Y5P (R-3m)

This crystal was built from Y5N (R-3m; itself a constructed crystal) by replacing N by P.

Our DFT code relaxed the cell in r2SCAN, with our DFT code's soft PAW datasets, plane waves to 500 eV, Gaussian smearing of 0.1 eV. A copy was also relaxed with PBEsol (our DFT code), the machine-learned potential SevenNet-l3i5 and optPBE-vdW (VASP).

Computing times, on virtual CPUs of a shared AMD EPYC server
Method | k-points | One run
r2SCAN (our DFT code) | 13×13×13 | 3.3 min on 1 CPU
PBEsol (our DFT code) | 13×13×13 | 1.8 min on 1 CPU
optPBE-vdW (VASP) | 13×13×13 | not given
r2SCAN+D3(BJ)-ATM (our DFT code) | 13×13×13 | 72 s on 2 CPUs
SevenNet-l3i5 | n/a | under 1 s on 1 CPU
One run is the wall time to compute the 6-atom cell from scratch, at fixed geometry with those k-points, plus any analysis of its bands, orbitals and charges, which differs between methods.

The formation energy's elemental references include orthorhombic P. optPBE-vdW is a nonlocal van der Waals functional whose exchange was fitted to molecular dimers. The density of states is a broadened average over interpolated bands, and can be 20% or more from the value at the Fermi level itself.

The crystal is trigonal, R-3m (No. 166, hexagonal axes), with a = 3.765 Å, c = 45.758 Å. Its sites are P 3b (0, 0, 1/2); Y 3a (0, 0, 0), 6c (0, 0, 0.2027), 6c (0, 0, 0.3962).

Property | r2SCAN | PBEsol | SevenNet-l3i5 | optPBE-vdW
Formation energy (eV/atom) | −0.541 | −0.482 | −0.507 | −0.479
Volume per atom (Å³) | 31.22 | 29.27 | 29.98 | 30.51
Bulk modulus (GPa) | 43 | 45 | 43 | n/a
Density of states at E_F (states/eV per atom) | 1.24 | 1.21 | n/a | 1.27
Shear modulus (GPa) | 21 | 24 | 18 | n/a
Debye temperature from elasticity (K) | 235 | 250 | 216 | n/a
Highest phonon at Γ (cm⁻¹) | n/a | 326 | 303 | n/a

It has no band gap in r2SCAN, and the states at the Fermi level are mainly Y d.

At 0 K, PBEsol finds no imaginary vibration at the zone centre.